Relaxed structures from a DFT study of Na on Si's site in SiC (P63mc); 4H polytype, quasi-cubic (k) Si site, neutral

They can include metastable forms, forms that only their symmetry keeps from distorting, and reference structures, such as a clean host or a free molecule. Many lattices were held, and may come from another functional.

A supercell with the defect (36 C, 1 Na and 35 Si atoms, net moment 3 μB), relaxed in r2SCAN:
72
Lattice="9.228 0 0 4.614 7.9917 0 0 0 10.0714" pbc="T T T"
Si 7.69 2.684 0.005
Si 10.768 2.684 0.004
Si 6.168 5.319 0.005
Si 12.289 5.32 0.005
Si 7.707 7.983 0.005
Si 10.749 7.984 0.005
C 4.615 2.664 1.884
C 7.693 2.665 1.891
C 10.764 2.665 1.89
C 6.155 5.33 1.891
C 9.229 5.328 1.879
C 12.303 5.33 1.891
C 7.69 7.989 1.891
C 10.767 7.99 1.89
C 0.001 0 2.208
Si 3.077 1.776 2.518
Si 6.152 1.777 2.518
Si 4.615 4.44 2.518
Si 7.693 4.442 2.516
Si 10.764 4.442 2.516
Si 9.229 7.101 2.516
Si 9.229 1.805 2.553
Si 6.177 7.09 2.553
Si 12.28 7.09 2.553
C 3.076 1.776 4.41
C 6.153 1.776 4.41
C 9.229 1.792 4.445
C 4.615 4.44 4.41
C 7.694 4.442 4.4
C 10.764 4.442 4.4
C 6.166 7.096 4.445
C 9.229 7.1 4.4
C 12.291 7.097 4.445
Si 0.001 0.001 5.046
Si 4.615 2.664 5.037
Si 7.687 2.675 5.035
Si 10.771 2.675 5.035
Si 6.16 5.319 5.035
Si 9.229 5.328 5.032
Si 12.297 5.32 5.035
Si 7.702 7.99 5.035
Si 10.755 7.99 5.035
C 4.615 2.664 6.928
C 7.689 2.678 6.906
C 10.768 2.678 6.906
C 6.163 5.321 6.907
C 9.229 5.328 6.918
C 12.294 5.321 6.906
C 7.703 7.987 6.906
C 10.754 7.987 6.906
C 0.001 0.001 6.96
Si 1.567 0.905 7.53
Si 7.662 0.905 7.53
Si 9.229 3.551 7.544
Si 4.615 6.185 7.531
Si 7.689 6.217 7.544
Si 10.768 6.217 7.544
Si 4.614 0.886 7.556
Si 3.075 3.554 7.556
Si 6.155 3.554 7.556
C 1.79 1.034 9.345
C 7.439 1.034 9.345
C 4.615 5.933 9.348
C 9.229 3.554 9.441
C 7.692 6.216 9.441
C 10.765 6.216 9.441
C 4.614 0.885 9.451
C 3.074 3.556 9.451
C 6.156 3.555 9.451
Na 9.228 0.01 10.062
Si 4.615 2.665 10.068
Si 9.229 5.328 10.063

A supercell with the defect (128 C, 1 Na and 127 Si atoms, net moment 3 μB), relaxed in r2SCAN:
256
Lattice="12.304 0 0 6.152 10.6556 0 0 0 20.1428" pbc="T T T"
Si 10.751 2.699 0.006
Si 13.853 2.693 0.006
Si 9.233 5.33 0.003
Si 12.303 5.33 -0.001
Si 15.373 5.331 0.005
Si 7.714 7.961 0.006
Si 10.769 7.989 -0.001
Si 13.836 7.988 0
Si 16.891 7.963 0.008
Si 9.259 10.65 0.007
Si 12.303 10.648 0.005
Si 15.343 10.646 0.008
C 4.613 2.664 1.888
C 7.691 2.664 1.887
C 10.766 2.668 1.893
C 13.842 2.669 1.893
C 6.152 5.329 1.887
C 9.23 5.329 1.891
C 12.304 5.328 1.89
C 15.378 5.329 1.892
C 7.693 7.99 1.893
C 10.767 7.991 1.89
C 13.841 7.991 1.89
C 16.914 7.99 1.893
C 9.232 10.653 1.894
C 12.305 10.653 1.892
C 15.376 10.653 1.894
C 0.001 0 2.18
Si 3.077 1.777 2.522
Si 6.153 1.777 2.519
Si 9.229 1.777 2.522
Si 12.306 1.8 2.547
Si 4.615 4.441 2.519
Si 7.692 4.441 2.519
Si 10.767 4.444 2.525
Si 13.843 4.444 2.525
Si 6.153 7.105 2.522
Si 9.232 7.103 2.525
Si 12.305 7.104 2.521
Si 15.378 7.102 2.526
Si 7.711 9.758 2.547
Si 10.77 9.767 2.525
Si 13.84 9.767 2.526
Si 16.9 9.758 2.547
C 3.077 1.777 4.417
C 6.154 1.778 4.413
C 9.232 1.777 4.417
C 12.306 1.797 4.444
C 4.616 4.442 4.413
C 7.692 4.442 4.413
C 10.768 4.444 4.417
C 13.845 4.444 4.417
C 6.154 7.107 4.417
C 9.232 7.104 4.417
C 12.306 7.106 4.415
C 15.381 7.104 4.418
C 7.709 9.76 4.444
C 10.771 9.769 4.417
C 13.842 9.769 4.418
C 16.904 9.76 4.444
Si 0.002 0.001 5.034
Si 3.084 0.001 5.049
Si 6.153 0.002 5.039
Si 9.223 0.001 5.049
Si 1.543 2.671 5.049
Si 4.616 2.665 5.038
Si 7.691 2.665 5.038
Si 10.764 2.671 5.048
Si 3.078 5.329 5.039
Si 6.153 5.329 5.038
Si 9.229 5.329 5.039
Si 12.305 5.33 5.04
Si 4.612 7.987 5.049
Si 7.695 7.987 5.048
Si 10.768 7.992 5.04
Si 13.843 7.992 5.04
C 0.001 0 6.927
C 3.079 0.002 6.932
C 6.153 0.002 6.926
C 9.226 0.002 6.932
C 1.542 2.666 6.932
C 4.615 2.665 6.925
C 7.69 2.665 6.925
C 10.764 2.666 6.932
C 3.078 5.327 6.926
C 6.153 5.328 6.925
C 9.228 5.328 6.926
C 12.305 5.328 6.926
C 4.615 7.989 6.932
C 7.691 7.989 6.932
C 10.767 7.992 6.926
C 13.842 7.992 6.926
Si 1.537 0.887 7.558
Si 4.615 0.889 7.559
Si 7.688 0.889 7.559
Si 10.766 0.887 7.558
Si 3.078 3.552 7.559
Si 6.152 3.551 7.555
Si 9.226 3.552 7.559
Si 12.304 3.552 7.558
Si 4.614 6.213 7.559
Si 7.689 6.213 7.559
Si 10.765 6.215 7.555
Si 13.842 6.215 7.555
Si 6.152 8.88 7.558
Si 9.228 8.879 7.558
Si 12.304 8.88 7.555
Si 15.379 8.879 7.558
C 1.536 0.886 9.45
C 10.764 0.886 9.45
C 6.15 3.55 9.448
C 12.302 3.55 9.449
C 10.764 6.214 9.447
C 13.841 6.214 9.447
C 6.15 8.878 9.45
C 9.226 8.878 9.449
C 12.302 8.879 9.447
C 15.378 8.878 9.449
C 4.613 0.887 9.45
C 7.688 0.887 9.45
C 3.075 3.55 9.45
C 9.225 3.55 9.45
C 4.613 6.213 9.45
C 7.688 6.213 9.45
Si -0.001 -0.001 10.071
Si 3.075 -0.001 10.072
Si 6.151 0 10.071
Si 9.227 -0.001 10.072
Si 1.537 2.663 10.072
Si 4.614 2.664 10.073
Si 7.688 2.664 10.073
Si 10.765 2.663 10.072
Si 3.076 5.327 10.071
Si 6.151 5.326 10.073
Si 9.227 5.327 10.071
Si 12.303 5.327 10.069
Si 4.613 7.991 10.072
Si 7.689 7.991 10.072
Si 10.766 7.991 10.069
Si 13.841 7.991 10.069
C 0 0 11.957
C 3.076 0 11.958
C 6.152 0 11.956
C 9.228 0 11.958
C 1.538 2.664 11.958
C 4.615 2.664 11.959
C 7.689 2.664 11.958
C 10.766 2.664 11.958
C 3.076 5.327 11.956
C 6.152 5.327 11.958
C 9.227 5.327 11.956
C 12.304 5.329 11.954
C 4.614 7.992 11.958
C 7.69 7.992 11.958
C 10.767 7.991 11.954
C 13.841 7.991 11.954
Si 3.078 1.777 12.587
Si 6.153 1.777 12.589
Si 9.228 1.777 12.587
Si 12.305 1.775 12.588
Si 4.615 4.44 12.589
Si 7.691 4.44 12.589
Si 10.767 4.442 12.584
Si 13.842 4.442 12.584
Si 6.153 7.103 12.587
Si 9.231 7.104 12.584
Si 12.305 7.104 12.586
Si 15.379 7.104 12.584
Si 7.689 9.769 12.588
Si 10.768 9.767 12.584
Si 13.841 9.767 12.584
Si 16.92 9.769 12.588
C 3.079 1.778 14.478
C 6.154 1.778 14.483
C 9.229 1.778 14.478
C 12.306 1.776 14.482
C 4.616 4.442 14.483
C 7.692 4.442 14.482
C 10.769 4.446 14.474
C 13.843 4.445 14.474
C 6.154 7.105 14.478
C 9.234 7.104 14.474
C 12.306 7.105 14.479
C 15.378 7.104 14.473
C 7.691 9.77 14.482
C 10.771 9.767 14.474
C 13.841 9.766 14.473
C 16.921 9.77 14.482
Si 0.001 0.001 15.113
Si 6.153 -0.001 15.101
Si 4.615 2.664 15.106
Si 7.692 2.665 15.106
Si 10.767 2.671 15.094
Si 13.843 2.671 15.095
Si 6.153 5.329 15.106
Si 9.231 5.33 15.102
Si 12.305 5.33 15.102
Si 15.379 5.329 15.102
Si 7.697 7.989 15.093
Si 10.768 7.992 15.102
Si 13.842 7.992 15.101
Si 16.913 7.989 15.093
Si 9.235 10.653 15.094
Si 15.375 10.653 15.093
C 0 0 17.032
C 4.613 2.664 16.995
C 7.691 2.664 16.995
C 10.766 2.678 16.971
C 13.842 2.677 16.972
C 6.153 5.329 16.995
C 9.23 5.329 16.988
C 12.304 5.33 16.99
C 15.378 5.329 16.988
C 7.703 7.985 16.971
C 10.768 7.991 16.99
C 13.841 7.991 16.99
C 16.906 7.985 16.971
C 9.239 10.649 16.972
C 15.368 10.648 16.97
C 12.304 10.654 16.988
Si 1.569 0.905 17.602
Si 4.616 0.884 17.622
Si 7.686 0.885 17.62
Si 10.734 0.906 17.596
Si 3.074 3.555 17.622
Si 6.151 3.551 17.626
Si 9.229 3.556 17.622
Si 12.304 3.551 17.615
Si 4.609 6.214 17.621
Si 7.694 6.214 17.622
Si 10.766 6.216 17.622
Si 13.841 6.215 17.621
Si 6.151 8.843 17.594
Si 9.228 8.879 17.615
Si 12.303 8.879 17.621
Si 15.379 8.879 17.614
C 1.795 1.036 19.421
C 10.493 1.042 19.415
C 6.15 8.564 19.414
C 4.64 0.885 19.518
C 7.662 0.886 19.517
C 3.087 3.576 19.518
C 6.151 3.551 19.519
C 9.215 3.576 19.518
C 12.303 3.553 19.514
C 4.599 6.192 19.517
C 7.705 6.192 19.518
C 10.767 6.216 19.518
C 13.838 6.215 19.518
C 9.229 8.877 19.514
C 12.302 8.876 19.518
C 15.374 8.876 19.514
Si 4.615 2.665 20.141
Si 7.689 2.666 20.14
Si 6.153 5.326 20.14
Na 18.444 10.649 20.094

A supercell with the defect (36 C, 1 Na and 35 Si atoms, net moment 3 μB), relaxed in HSE06 with r2SCAN's correction to the forces for the k-mesh:
72
Lattice="9.2062 0 0 4.6031 7.9728 0 0 0 10.0483" pbc="T T T"
Si 7.667 2.677 0.005
Si 10.74 2.677 0.004
Si 6.151 5.303 0.004
Si 12.256 5.305 0.005
Si 7.688 7.96 0.005
Si 10.72 7.96 0.005
C 4.603 2.657 1.88
C 7.675 2.657 1.886
C 10.738 2.657 1.886
C 6.14 5.316 1.886
C 9.206 5.314 1.874
C 12.273 5.316 1.887
C 7.671 7.969 1.886
C 10.741 7.969 1.886
C 4.603 7.972 2.21
Si 3.072 1.773 2.512
Si 6.14 1.774 2.512
Si 4.606 4.43 2.512
Si 7.677 4.432 2.51
Si 10.741 4.432 2.51
Si 9.209 7.085 2.51
Si 9.209 1.806 2.551
Si 6.168 7.072 2.551
Si 12.25 7.072 2.551
C 3.075 1.777 4.4
C 6.144 1.777 4.4
C 9.213 1.794 4.436
C 4.61 4.435 4.4
C 7.682 4.437 4.389
C 10.744 4.437 4.389
C 6.158 7.084 4.436
C 9.213 7.088 4.389
C 12.267 7.085 4.436
Si 0.003 0.003 5.033
Si 3.084 0.001 5.023
Si 6.129 0.001 5.023
Si 1.542 2.672 5.023
Si 4.606 2.661 5.026
Si 7.671 2.672 5.023
Si 6.148 5.309 5.024
Si 9.209 5.318 5.02
Si 12.27 5.309 5.024
C 0.001 0 6.941
C 4.604 2.657 6.913
C 7.671 2.671 6.89
C 10.744 2.671 6.89
C 6.149 5.307 6.891
C 9.207 5.315 6.903
C 12.265 5.307 6.89
C 7.686 7.967 6.89
C 10.729 7.967 6.89
Si 1.561 0.9 7.509
Si 4.601 0.881 7.54
Si 7.643 0.899 7.509
Si 3.066 3.543 7.54
Si 6.138 3.542 7.54
Si 9.205 3.539 7.526
Si 4.601 6.168 7.511
Si 7.669 6.199 7.526
Si 10.74 6.199 7.526
C 1.781 1.026 9.322
C 7.416 1.025 9.323
C 4.597 5.914 9.325
C 4.597 0.877 9.429
C 3.061 3.542 9.429
C 6.135 3.541 9.429
C 9.2 3.54 9.419
C 7.667 6.195 9.419
C 10.733 6.195 9.419
Na 9.206 0.009 10.046
Si 4.601 2.656 10.044
Si 9.203 5.313 10.039

A supercell with the defect (36 C, 1 Na and 35 Si atoms, net moment 3 μB), relaxed in PBEsol with r2SCAN's correction to the forces for the k-mesh:
72
Lattice="9.2371 0 0 4.6185 7.9995 0 0 0 10.0796" pbc="T T T"
Si 7.696 2.682 0.007
Si 10.773 2.686 0.006
Si 6.169 5.323 0.006
Si 12.298 5.325 0.006
Si 7.711 7.985 0.007
Si 10.758 7.988 0.005
C 4.619 2.665 1.886
C 7.7 2.666 1.894
C 10.775 2.666 1.893
C 6.161 5.332 1.894
C 9.237 5.331 1.88
C 12.314 5.333 1.893
C 7.697 7.995 1.894
C 10.777 7.996 1.893
C 4.619 7.997 2.216
Si 3.082 1.779 2.519
Si 6.161 1.779 2.52
Si 4.621 4.445 2.52
Si 7.703 4.447 2.518
Si 10.777 4.447 2.517
Si 9.24 7.108 2.517
Si 9.24 1.805 2.556
Si 6.183 7.097 2.556
Si 12.296 7.098 2.555
C 3.086 1.783 4.414
C 6.165 1.784 4.414
C 4.625 4.45 4.414
C 7.708 4.453 4.403
C 10.78 4.453 4.403
C 9.244 7.112 4.402
C 9.244 1.801 4.451
C 6.179 7.108 4.452
C 12.308 7.109 4.451
Si 0.003 0.004 5.045
Si 3.095 0.001 5.037
Si 6.149 0.001 5.039
Si 1.548 2.683 5.038
Si 4.622 2.67 5.042
Si 7.697 2.682 5.038
Si 3.075 5.327 5.038
Si 6.169 5.326 5.039
Si 9.241 5.337 5.036
C 4.62 2.666 6.935
C 7.697 2.681 6.911
C 10.78 2.681 6.911
C 6.17 5.325 6.913
C 9.238 5.333 6.925
C 12.306 5.326 6.912
C 7.712 7.993 6.911
C 10.765 7.994 6.912
C 0.001 0.001 6.961
Si 1.566 0.903 7.531
Si 7.667 0.903 7.536
Si 9.235 3.552 7.55
Si 4.617 6.189 7.538
Si 7.695 6.22 7.55
Si 4.617 0.884 7.564
Si 3.076 3.555 7.564
Si 6.159 3.554 7.564
Si 10.776 6.22 7.55
C 1.794 1.034 9.348
C 7.436 1.031 9.351
C 9.231 3.552 9.448
C 4.613 5.929 9.354
C 7.693 6.215 9.448
C 10.768 6.215 9.448
C 4.611 0.879 9.459
C 3.07 3.553 9.459
C 6.155 3.551 9.459
Na 9.239 0.012 10.07
Si 4.615 2.664 10.076
Si 9.234 5.331 10.071
